Relaxed crystal structures

CaIrIn2 (Pnma), relaxed in r2SCAN:
{"group": "Pnma", "cell": {"a": 15.968, "b": 7.838, "c": 5.734}, "sites": [["Ca", "4c", 0.102, 0.25, 0.2481], ["Ca", "4c", 0.3622, 0.25, 0.9595], ["Ir", "4c", 0.1861, 0.25, 0.7306], ["Ir", "4c", 0.4296, 0.25, 0.4806], ["In", "8d", 0.0398, 0.0543, 0.7528], ["In", "8d", 0.212, 0.55, 0.965]]}

Ca4IrIn (F-43m), relaxed in r2SCAN:
{"group": "F-43m", "cell": {"a": 14.075}, "sites": [["Ca", "24g", 0.5492, 0.25, 0.25], ["Ca", "24f", 0.1923, 0, 0], ["Ca", "16e", 0.3426, 0.3426, 0.3426], ["Ir", "16e", 0.1371, 0.1371, 0.1371], ["In", "16e", 0.578, 0.578, 0.578]]}

Ca4IrIn (F-43m), relaxed in PBEsol:
{"group": "F-43m", "cell": {"a": 13.931}, "sites": [["Ca", "24g", 0.5476, 0.25, 0.25], ["Ca", "24f", 0.1927, 0, 0], ["Ca", "16e", 0.3429, 0.3429, 0.3429], ["Ir", "16e", 0.1373, 0.1373, 0.1373], ["In", "16e", 0.5786, 0.5786, 0.5786]]}

Ca4IrIn (P-1), relaxed in r2SCAN:
{"group": "P-1", "cell": {"a": 6.079, "b": 7.997, "c": 8.482, "alpha": 113.41, "beta": 102.84, "gamma": 98.42}, "sites": [["Ca", "2i", 0.0414, 0.2761, 0.4617], ["Ca", "2i", 0.1406, 0.2003, 0.8377], ["Ca", "2i", 0.362, 0.6243, 0.2712], ["Ca", "2i", 0.4236, 0.0737, 0.218], ["Ir", "2i", 0.285, 0.0024, 0.4986], ["In", "2i", 0.2244, 0.6446, 0.8741]]}

Ca9Ir (P-3m1), relaxed in r2SCAN:
{"group": "P-3m1", "cell": {"a": 4.009, "c": 28.917}, "sites": [["Ir", "1a", 0, 0, 0], ["Ca", "2d", "1/3", "2/3", 0.0516], ["Ca", "2c", 0, 0, 0.1671], ["Ca", "2d", "1/3", "2/3", 0.7219], ["Ca", "2d", "1/3", "2/3", 0.3893], ["Ca", "1b", 0, 0, 0.5]]}

Ca16Ir (Im-3m), relaxed in r2SCAN:
{"group": "Im-3m", "cell": {"a": 11.18}, "sites": [["Ir", "2a", 0, 0, 0], ["Ca", "12e", 0.2462, 0, 0], ["Ca", "8c", 0.25, 0.25, 0.25], ["Ca", "12d", 0.25, 0, 0.5]]}

Ca6Ir (R-3), relaxed in r2SCAN:
{"group": "R-3", "cell": {"a": 6.868, "c": 19.78}, "sites": [["Ir", "3a", 0, 0, 0], ["Ca", "18f", 0.3238, -0.0019, 0.0812]]}

Ca5IrIn2 (I4/mcm), relaxed in r2SCAN:
{"group": "I4/mcm", "cell": {"a": 12.248, "c": 6.213}, "sites": [["Ca", "4b", 0, 0.5, 0.25], ["Ca", "16k", 0.0743, 0.1938, 0], ["Ir", "4a", 0, 0, 0.25], ["In", "8h", 0.1632, 0.6632, 0]]}
